Relaxed structures from a DFT study of Si on N's site next to a vacancy of N in Si3N4 (P63/m)

They can include metastable forms and reference structures, such as a clean host or a free molecule. Learned potentials proposed many of the starting structures, and made any amorphous part.

A periodic cell (N94Si73, charge -2), relaxed in DD-r2SCAN (24.8% exact exchange):
167
Lattice="0 -13.1054 0 11.3496 -6.5527 0 -3.7832 6.5527 11.5686" pbc="T T T"
N 1.262 -6.447 0.501
N 8.556 -15.269 0.726
Si 5.296 -14.685 0.741
Si 9.969 -14.265 0.716
N 5.179 -12.944 0.733
N 1.341 -11.196 0.705
N 8.95 -11.141 0.729
Si -0.234 -10.488 0.712
Si 7.37 -10.447 0.741
N -0.046 -8.79 0.697
N 4.791 -8.729 0.712
N 7.556 -8.736 0.739
Si 1.54 -8.124 0.659
Si 9.138 -8.063 0.721
Si 6.175 -7.697 0.742
N 8.93 -6.352 0.712
N 3.707 -2.235 0.741
N 0.981 -2.129 0.713
Si 2.396 -1.149 0.726
N 5.019 -4.636 0.783
Si 3.323 -3.986 0.859
Si 1.514 -5.245 1.775
N 2.348 -8.781 2.042
Si 3.986 -9.27 2.139
N 0.027 -4.331 2.097
N 10.318 -17.538 2.158
Si 7.751 -15.771 2.171
N 6.175 -15.081 2.178
N 2.375 -13.306 2.168
N 9.961 -13.313 2.163
Si 5.188 -11.992 2.173
Si 2.206 -11.593 2.156
Si 9.82 -11.589 2.162
N 3.812 -10.975 2.166
N 6.573 -10.955 2.175
N 9.967 -8.493 2.169
N 6.15 -6.753 2.189
Si 8.897 -5.41 2.158
Si 5.919 -5.023 2.209
N 7.534 -4.371 2.158
Si 0.199 -2.633 2.164
Si 2.526 -6.243 3.419
Si 1.605 -8.209 3.546
N 8.574 -15.268 3.61
Si 5.379 -14.613 3.644
Si 9.987 -14.264 3.602
N 5.256 -12.894 3.627
N 1.371 -11.161 3.608
N 8.971 -11.132 3.607
Si -0.217 -10.482 3.594
Si 7.382 -10.445 3.614
N -0.026 -8.783 3.591
N 4.784 -8.758 3.601
N 7.554 -8.733 3.621
Si 9.137 -8.06 3.613
Si 6.159 -7.703 3.623
N 8.944 -6.347 3.605
Si 3.552 -3.845 3.604
N 1.012 -2.131 3.603
Si 2.425 -1.127 3.628
N 5.217 -4.492 3.679
N 3.81 -2.093 3.707
N -1.377 -6.755 5.045
Si 8.945 -5.402 5.043
N -1.363 -1.958 5.044
N -1 2.147 5.047
Si 5.193 -11.953 5.057
Si 2.209 -11.581 5.066
N 3.809 -10.949 5.058
N 6.582 -10.933 5.061
Si 3.986 -9.243 5.061
N 2.37 -8.689 5.086
N 6.151 -6.749 5.071
Si 1.506 -5.29 5.107
Si -1.541 -5.032 5.054
Si 5.989 -5.014 5.089
N 7.59 -4.362 5.087
N 0.023 -4.35 5.081
Si 7.789 -2.656 5.068
Si 0.235 -2.649 5.058
N 6.23 -1.936 5.091
N 2.371 -0.186 5.079
N 2.751 -4.092 5.208
N 8.597 -15.259 6.51
N 5.227 -12.87 6.511
N 1.374 -11.148 6.515
N 8.951 -11.145 6.501
Si -0.192 -10.431 6.482
Si 7.375 -10.441 6.507
N 0.008 -8.722 6.49
N 4.793 -8.721 6.505
N 7.567 -8.731 6.506
Si 9.155 -8.067 6.485
Si 1.597 -8.048 6.484
Si -1.357 -7.69 6.499
Si 6.185 -7.698 6.508
N 8.972 -6.354 6.471
N 1.458 -6.324 6.545
N 5.167 -4.56 6.544
N 1.006 -2.115 6.517
Si 5.403 -1.472 6.529
Si 2.418 -1.121 6.526
Si 3.611 -3.794 6.587
N 3.827 -2.096 6.62
N 6.559 -10.935 7.95
N -1.394 -6.749 7.948
Si -1.567 -5.033 7.95
N 7.577 -4.363 7.944
Si 0.216 -2.654 7.946
N -1.376 -1.986 7.924
Si -2.395 1.159 7.895
N -1.009 2.181 7.906
Si 5.158 -11.94 7.952
N 3.783 -10.913 7.955
Si 3.978 -9.207 7.952
N 2.41 -8.508 7.954
N 6.147 -6.758 7.959
Si 1.408 -5.392 7.977
Si 5.99 -5.034 7.971
N 0.018 -4.364 7.966
N 2.783 -4.348 8.009
Si 7.791 -2.655 7.955
N 6.224 -1.937 7.974
N 2.376 -0.187 7.98
Si 2.196 1.523 7.97
N -2.39 0.184 9.292
Si 7.35 -10.451 9.401
N -0.001 -8.727 9.372
N 4.774 -8.726 9.409
N 7.549 -8.743 9.392
Si 1.578 -8.064 9.399
Si -1.369 -7.699 9.394
Si 6.171 -7.708 9.402
N 1.42 -6.346 9.42
N -2.419 -4.599 9.393
N 5.157 -4.58 9.415
Si 3.578 -3.881 9.444
N 1.012 -2.159 9.398
N 3.783 -2.172 9.448
Si -2.212 -1.523 9.358
Si 5.365 -1.502 9.407
Si 2.404 -1.136 9.419
N 5.16 0.213 9.393
N 1.363 1.973 9.404
Si -0.215 2.669 9.371
N -2.767 4.4 9.399
Si -2.404 1.132 10.725
N -1.029 2.153 10.744
Si 5.104 -11.954 10.841
N 6.521 -10.963 10.83
N -1.39 -6.761 10.838
N 6.123 -6.764 10.839
Si -1.585 -5.051 10.839
N 7.566 -4.371 10.799
Si 0.2 -2.672 10.833
Si 7.775 -2.666 10.839
N -1.386 -2.01 10.786
N 6.195 -1.954 10.848
N 3.724 -10.924 10.873
Si 3.957 -9.218 10.857
N 2.374 -8.539 10.857
Si 1.377 -5.424 10.871
Si 5.989 -5.045 10.851
N 0.003 -4.382 10.854
N 2.772 -4.398 10.879
N 2.353 -0.197 10.867
Si 2.111 1.521 10.898

A periodic cell (N94Si73, charge +1, net moment 1 μB), relaxed in r2SCAN:
167
Lattice="0 -13.173 0 11.4081 -6.5865 0 -3.8027 6.5865 11.6245" pbc="T T T"
N 8.997 -11.195 0.646
N 8.615 -15.336 0.713
Si 5.39 -14.7 0.718
Si 10.015 -14.324 0.696
N 5.173 -12.984 0.714
N 1.373 -11.201 0.733
Si -0.2 -10.478 0.7
N -0.011 -8.765 0.665
N 4.816 -8.779 0.735
Si 1.571 -8.094 0.698
N 1.389 -6.373 0.718
N 9.009 -6.358 0.731
N 5.175 -4.599 0.718
Si 3.581 -3.917 0.724
N 1.059 -2.221 0.714
N 3.804 -2.206 0.733
Si 2.432 -1.164 0.728
Si 7.408 -10.53 0.756
Si 9.212 -8.082 0.759
Si 6.215 -7.749 0.757
N 7.613 -8.79 0.884
Si 9.759 -11.661 2.124
N 2.374 -8.574 2.148
N 10.398 -17.517 2.151
Si 7.812 -15.823 2.171
N 6.228 -15.135 2.175
N 2.377 -13.387 2.181
N 9.982 -13.381 2.164
Si 5.178 -12.055 2.181
Si 2.205 -11.664 2.183
N 6.681 -11.189 2.198
N 3.806 -10.992 2.177
Si 3.95 -9.277 2.154
N 10.159 -8.453 2.169
N 6.125 -6.758 2.178
Si 1.354 -5.44 2.178
Si 9.006 -5.357 2.151
Si 6.006 -5.025 2.171
N -0.049 -4.396 2.201
N 2.761 -4.423 2.174
N 7.601 -4.366 2.172
Si 0.265 -2.694 2.172
N 8.614 -15.323 3.629
Si 5.385 -14.719 3.63
Si 10.024 -14.322 3.625
N 5.142 -13.012 3.622
N 1.369 -11.208 3.638
Si 7.764 -11.06 3.619
Si -0.208 -10.482 3.627
N -0.009 -8.769 3.623
N 4.638 -8.71 3.616
Si 1.58 -8.108 3.624
Si 5.967 -7.644 3.639
N 1.397 -6.385 3.631
N 9.15 -6.226 3.62
N 5.169 -4.57 3.619
Si 3.565 -3.913 3.628
N 1.089 -2.234 3.625
N 3.801 -2.21 3.638
Si 2.443 -1.156 3.634
Si 9.533 -7.882 3.661
Si 7.697 -8.92 4.182
Si 5.161 -12.095 5.084
Si 2.204 -11.668 5.092
N 6.705 -11.324 5.08
N 3.812 -11.002 5.085
Si 3.953 -9.287 5.082
N 2.384 -8.575 5.097
N -1.416 -6.796 5.09
N 6.051 -6.709 5.092
Si 1.373 -5.446 5.085
Si 8.999 -5.351 5.091
Si -1.606 -5.079 5.146
Si 5.991 -4.988 5.083
N -0.02 -4.389 5.08
N 2.771 -4.42 5.09
N 7.596 -4.358 5.082
Si 0.332 -2.695 5.109
Si 7.813 -2.642 5.087
N 6.228 -1.957 5.091
N -1.105 -1.775 5.136
N 2.379 -0.219 5.097
N -1.01 2.234 5.102
N 7.639 -8.818 6.127
N 8.615 -15.334 6.546
N 1.378 -11.205 6.546
Si 7.417 -10.638 6.495
N 4.83 -8.799 6.513
Si 1.577 -8.1 6.55
Si 6.169 -7.717 6.477
N 1.402 -6.377 6.543
N 8.987 -6.356 6.522
N 5.175 -4.568 6.542
Si 3.576 -3.908 6.549
N 3.813 -2.205 6.549
Si -2.101 -1.459 6.497
N 5.143 -13.001 6.563
N 9.026 -11.191 6.619
Si -0.198 -10.482 6.553
N -0.006 -8.77 6.562
Si -1.387 -7.742 6.556
N 1.113 -2.247 6.581
Si 5.394 -1.536 6.557
Si 2.453 -1.156 6.561
N 6.218 -6.813 7.942
Si 5.166 -12.029 7.988
N 3.799 -10.978 7.992
N 6.587 -10.999 7.959
Si 4.009 -9.269 7.986
N 2.433 -8.551 7.989
N -1.401 -6.797 8.01
Si 1.395 -5.436 8.003
Si -1.559 -5.078 8.049
Si 6.017 -5.065 7.964
N 0.017 -4.395 8.014
N 2.792 -4.42 8.005
N 7.605 -4.389 7.982
Si 0.238 -2.687 8
Si 7.813 -2.671 7.999
N -1.361 -1.96 7.965
N 6.232 -1.97 8.01
N 2.398 -0.21 8.011
Si -2.422 1.168 7.992
Si 2.21 1.512 8
N -1.015 2.175 7.994
N 7.615 -8.789 9.327
Si 7.403 -10.508 9.42
N 4.826 -8.767 9.429
Si 1.594 -8.107 9.447
Si 6.226 -7.753 9.409
N 5.179 -4.635 9.412
Si -2.203 -1.513 9.42
N -2.397 0.205 9.432
N 5.219 0.209 9.447
Si -0.204 2.668 9.45
N -2.785 4.409 9.449
N 0.005 -8.789 9.453
Si -1.378 -7.752 9.458
N 1.414 -6.383 9.451
N -2.424 -4.618 9.468
Si 3.598 -3.921 9.458
N 1.018 -2.172 9.456
N 3.808 -2.201 9.485
Si 5.399 -1.517 9.463
Si 2.425 -1.159 9.465
N 1.377 1.958 9.45
Si 6.031 -5.075 10.847
Si 5.187 -12.009 10.891
N 3.803 -10.976 10.893
N 6.588 -10.983 10.875
Si 4.01 -9.261 10.887
N 2.43 -8.559 10.893
N -1.413 -6.798 10.906
N 6.207 -6.801 10.858
Si 1.378 -5.433 10.904
Si -1.591 -5.075 10.917
N -0.004 -4.392 10.901
N 2.781 -4.402 10.917
N 7.612 -4.392 10.879
Si 0.205 -2.678 10.898
Si 7.817 -2.677 10.9
N -1.381 -1.965 10.879
N 6.229 -1.962 10.923
N 2.406 -0.217 10.924
Si -2.419 1.156 10.888
Si 2.213 1.514 10.904
N -1.014 2.163 10.894

A periodic cell (N94Si73), relaxed in r2SCAN:
167
Lattice="0 -13.173 0 11.4081 -6.5865 0 -3.8027 6.5865 11.6245" pbc="T T T"
N 1.427 -6.385 0.6
N 8.62 -15.39 0.7
Si 5.41 -14.721 0.725
Si 9.946 -14.289 0.716
N 5.251 -12.995 0.739
N 1.366 -11.229 0.746
N 8.971 -11.072 0.66
Si 7.369 -10.451 0.711
N 4.817 -8.768 0.725
N 7.584 -8.742 0.733
Si 1.588 -8.111 0.744
Si 9.184 -8.088 0.724
Si 6.198 -7.721 0.729
N 9.015 -6.364 0.726
N 5.179 -4.619 0.719
Si 3.59 -3.935 0.708
N 1.018 -2.167 0.718
N 3.816 -2.224 0.71
Si 2.44 -1.184 0.71
Si -0.208 -10.478 0.756
N -0.038 -8.731 0.85
Si 1.303 -5.41 2.023
N 9.62 -13.258 2.061
Si 9.742 -11.536 2.127
N 2.419 -8.772 2.129
N -0.056 -4.332 2.091
N 10.41 -17.587 2.199
Si 7.846 -15.849 2.176
N 6.247 -15.172 2.182
N 2.441 -13.437 2.165
Si 5.237 -12.064 2.195
Si 2.261 -11.726 2.162
N 3.851 -11.05 2.185
N 6.602 -10.991 2.179
Si 4.041 -9.336 2.166
N 10.02 -8.517 2.18
N 6.167 -6.779 2.181
Si 8.997 -5.423 2.179
Si 6.014 -5.055 2.176
N 2.758 -4.45 2.159
N 7.615 -4.386 2.187
Si 0.191 -2.633 2.168
N 8.701 -15.32 3.63
Si 5.402 -14.742 3.635
Si 9.837 -13.982 3.63
N 5.274 -13.013 3.643
N 1.435 -11.393 3.634
N 8.988 -11.092 3.635
Si -0.109 -10.559 3.628
Si 7.378 -10.458 3.639
Si 1.47 -8.79 3.628
N 4.821 -8.799 3.63
N 7.584 -8.749 3.636
Si 9.179 -8.085 3.63
Si 6.191 -7.731 3.63
Si 0.684 -6.8 3.628
N 9.008 -6.369 3.622
N 5.165 -4.616 3.625
Si 3.558 -3.954 3.625
N 1.006 -2.175 3.634
N 3.804 -2.24 3.63
Si 2.434 -1.189 3.634
Si 5.237 -12.064 5.093
Si 2.261 -11.726 5.107
N 3.851 -11.05 5.087
N 6.602 -10.991 5.101
Si 4.041 -9.337 5.094
N 2.419 -8.773 5.126
N 6.167 -6.78 5.078
Si 8.998 -5.421 5.062
Si 6.014 -5.055 5.073
Si -1.667 -4.949 5.143
N 2.757 -4.451 5.091
N 7.616 -4.385 5.06
Si 7.846 -2.675 5.084
Si 0.191 -2.633 5.1
N 6.248 -1.997 5.088
N -1.39 -1.933 5.082
N 2.44 -0.264 5.104
N -0.996 2.173 5.057
N 9.621 -13.257 5.198
Si 1.302 -5.41 5.233
N -0.057 -4.332 5.178
N -0.036 -8.731 6.404
N 1.37 -11.228 6.524
Si -0.204 -10.477 6.5
N 4.817 -8.771 6.535
N 7.582 -8.743 6.544
Si 1.59 -8.111 6.511
Si 9.183 -8.09 6.538
Si -1.459 -7.702 6.542
Si 6.197 -7.721 6.532
N 9.017 -6.365 6.511
N 5.178 -4.618 6.527
Si 3.589 -3.935 6.54
N 3.816 -2.224 6.546
Si 5.409 -1.546 6.545
N 8.623 -15.389 6.557
N 5.25 -12.992 6.555
N 8.968 -11.075 6.611
Si 7.367 -10.452 6.571
N 1.015 -2.167 6.552
Si 2.439 -1.185 6.559
N 1.425 -6.386 6.655
Si -2.413 1.171 7.949
Si 5.185 -12.02 7.996
N 3.796 -10.988 7.978
N 6.566 -10.972 8.015
Si 3.995 -9.269 7.982
N 2.405 -8.575 7.984
N -1.442 -6.771 8.001
N 6.168 -6.785 7.987
Si 6.007 -5.063 7.982
Si -1.603 -5.038 8.021
N 0 -4.389 8.036
N 2.78 -4.399 8.005
N 7.6 -4.398 7.979
Si 0.2 -2.67 8
Si 7.809 -2.688 8.002
N -1.384 -1.962 7.986
N 6.229 -1.984 8.006
N 2.405 -0.213 7.997
Si 2.204 1.51 7.983
N -1.016 2.207 7.957
Si 1.387 -5.426 8.067
N -0.005 -8.768 9.403
N 4.806 -8.765 9.432
Si 1.591 -8.106 9.44
Si -1.39 -7.733 9.44
Si 6.2 -7.733 9.438
N 5.171 -4.597 9.425
Si 3.588 -3.895 9.449
Si -2.217 -1.51 9.439
N -2.383 0.213 9.383
N 1.368 1.97 9.431
Si -0.208 2.689 9.415
N -2.786 4.412 9.446
Si 7.386 -10.481 9.466
N 7.593 -8.763 9.47
N 1.419 -6.384 9.495
N -2.442 -4.608 9.474
N 1.004 -2.169 9.453
N 3.799 -2.182 9.458
Si 5.394 -1.512 9.451
Si 2.41 -1.154 9.453
N 5.226 0.213 9.452
Si -2.413 1.165 10.814
Si 5.191 -12.006 10.901
N 3.796 -10.989 10.882
N 6.584 -10.966 10.923
Si 4.003 -9.28 10.88
N 2.42 -8.582 10.888
N -1.397 -6.798 10.898
N 6.158 -6.771 10.881
Si 1.381 -5.434 10.932
Si -1.601 -5.073 10.914
Si 6.006 -5.036 10.874
N -0.007 -4.399 10.925
N 2.763 -4.388 10.897
N 7.608 -4.386 10.86
Si 0.191 -2.679 10.902
Si 7.81 -2.668 10.895
N -1.401 -1.986 10.894
N 6.23 -1.953 10.903
N 2.37 -0.2 10.897
Si 2.203 1.52 10.886
N -1.016 2.19 10.863

A periodic cell (N94Si73, charge -2), relaxed in r2SCAN:
167
Lattice="0 -13.173 0 11.4081 -6.5865 0 -3.8027 6.5865 11.6245" pbc="T T T"
N 1.266 -6.482 0.503
N 8.6 -15.347 0.73
Si 5.324 -14.759 0.745
Si 10.021 -14.339 0.72
N 5.207 -13.011 0.737
N 1.348 -11.253 0.709
N 8.993 -11.2 0.732
Si -0.234 -10.543 0.716
Si 7.407 -10.501 0.744
N -0.046 -8.836 0.701
N 4.816 -8.773 0.715
N 7.595 -8.781 0.742
Si 1.548 -8.166 0.662
Si 9.185 -8.104 0.725
Si 6.206 -7.736 0.745
N 8.977 -6.385 0.715
N 3.727 -2.244 0.742
N 0.987 -2.14 0.717
Si 2.409 -1.154 0.729
N 5.048 -4.659 0.787
Si 3.341 -4.005 0.87
Si 1.516 -5.274 1.783
Si 4.006 -9.317 2.149
N 2.361 -8.821 2.053
N 0.022 -4.353 2.107
N 10.373 -17.629 2.169
Si 7.792 -15.851 2.182
N 6.207 -15.159 2.189
N 2.386 -13.375 2.179
N 10.012 -13.382 2.173
Si 5.213 -12.054 2.185
Si 2.217 -11.654 2.167
Si 9.867 -11.649 2.173
N 3.831 -11.031 2.177
N 6.605 -11.012 2.186
N 10.019 -8.536 2.179
N 6.181 -6.788 2.199
Si 8.945 -5.438 2.169
Si 5.953 -5.049 2.219
N 7.575 -4.393 2.169
Si 0.199 -2.648 2.174
Si 2.544 -6.262 3.433
N 8.618 -15.345 3.628
Si 10.039 -14.337 3.62
N 5.28 -12.963 3.644
N 1.377 -11.22 3.626
N 9.014 -11.191 3.625
Si -0.216 -10.535 3.612
Si 7.419 -10.499 3.632
N -0.025 -8.826 3.608
N 4.808 -8.801 3.619
N 7.593 -8.778 3.639
Si 1.613 -8.238 3.562
Si 9.184 -8.101 3.63
Si 6.192 -7.742 3.641
N 8.991 -6.38 3.623
Si 3.569 -3.878 3.62
N 1.018 -2.144 3.62
Si 2.438 -1.136 3.644
Si 5.404 -14.69 3.661
N 5.245 -4.518 3.696
N 3.827 -2.112 3.722
Si 5.218 -12.015 5.081
Si 2.22 -11.642 5.09
N 3.828 -11.004 5.082
N 6.614 -10.99 5.086
Si 4.006 -9.29 5.085
N 2.383 -8.728 5.109
N -1.384 -6.789 5.07
N 6.182 -6.784 5.096
Si 8.993 -5.43 5.068
Si 1.513 -5.318 5.131
Si -1.55 -5.058 5.079
Si 6.021 -5.041 5.113
N 0.022 -4.373 5.106
N 7.63 -4.384 5.112
Si 0.236 -2.664 5.082
Si 7.829 -2.669 5.093
N -1.369 -1.967 5.068
N 6.261 -1.947 5.115
N 2.383 -0.188 5.102
N -1.004 2.158 5.071
N 2.763 -4.114 5.237
N 8.641 -15.336 6.541
N 5.253 -12.937 6.542
N 1.38 -11.206 6.546
N 8.996 -11.203 6.532
Si -0.193 -10.485 6.514
Si 7.413 -10.495 6.539
N 0.008 -8.768 6.522
N 4.818 -8.765 6.537
N 7.606 -8.776 6.538
Si 1.605 -8.09 6.515
Si 9.202 -8.109 6.516
Si -1.364 -7.73 6.531
Si 6.216 -7.738 6.54
N 9.019 -6.387 6.502
N 1.011 -2.125 6.548
N 1.465 -6.358 6.576
N 5.193 -4.584 6.575
Si 3.63 -3.814 6.62
Si 5.431 -1.479 6.561
Si 2.431 -1.127 6.557
N 3.847 -2.107 6.652
Si -2.407 1.164 7.934
N -1.014 2.192 7.944
Si 5.185 -12.002 7.991
N 3.803 -10.969 7.994
N 6.593 -10.992 7.988
Si 3.999 -9.254 7.99
N 2.422 -8.552 7.993
N -1.401 -6.783 7.987
N 6.178 -6.792 7.997
Si 1.416 -5.42 8.016
Si -1.576 -5.06 7.988
Si 6.02 -5.06 8.009
N 0.018 -4.386 8.005
N 2.797 -4.371 8.049
N 7.616 -4.385 7.982
Si 0.217 -2.668 7.984
Si 7.832 -2.668 7.993
N -1.382 -1.996 7.962
N 6.257 -1.946 8.012
N 2.388 -0.188 8.018
Si 2.207 1.531 8.009
N -2.401 0.185 9.337
Si 7.388 -10.505 9.447
N -0.001 -8.772 9.419
N 7.588 -8.787 9.438
Si 1.586 -8.106 9.445
Si -1.375 -7.739 9.44
Si 6.203 -7.748 9.448
N -2.432 -4.623 9.439
N 1.017 -2.169 9.443
Si -2.222 -1.531 9.403
N 5.188 0.214 9.438
N 1.369 1.983 9.45
Si -0.216 2.682 9.419
N -2.781 4.423 9.445
N 4.8 -8.771 9.454
N 1.428 -6.379 9.466
N 5.183 -4.604 9.461
Si 3.597 -3.901 9.491
N 3.803 -2.183 9.494
Si 5.394 -1.51 9.452
Si 2.417 -1.142 9.464
N -1.392 -2.02 10.837
Si -2.415 1.138 10.777
N -1.034 2.163 10.8
Si 5.131 -12.016 10.894
N 3.744 -10.981 10.924
N 6.556 -11.02 10.883
Si 3.978 -9.266 10.91
N 2.387 -8.582 10.909
N -1.399 -6.795 10.89
N 6.154 -6.799 10.892
Si 1.384 -5.452 10.924
Si -1.593 -5.077 10.892
Si 6.02 -5.071 10.903
N 0.003 -4.405 10.906
N 2.785 -4.421 10.932
N 7.605 -4.394 10.851
Si 0.201 -2.685 10.885
Si 7.815 -2.68 10.891
N 6.228 -1.963 10.901
N 2.365 -0.198 10.919
Si 2.123 1.528 10.95
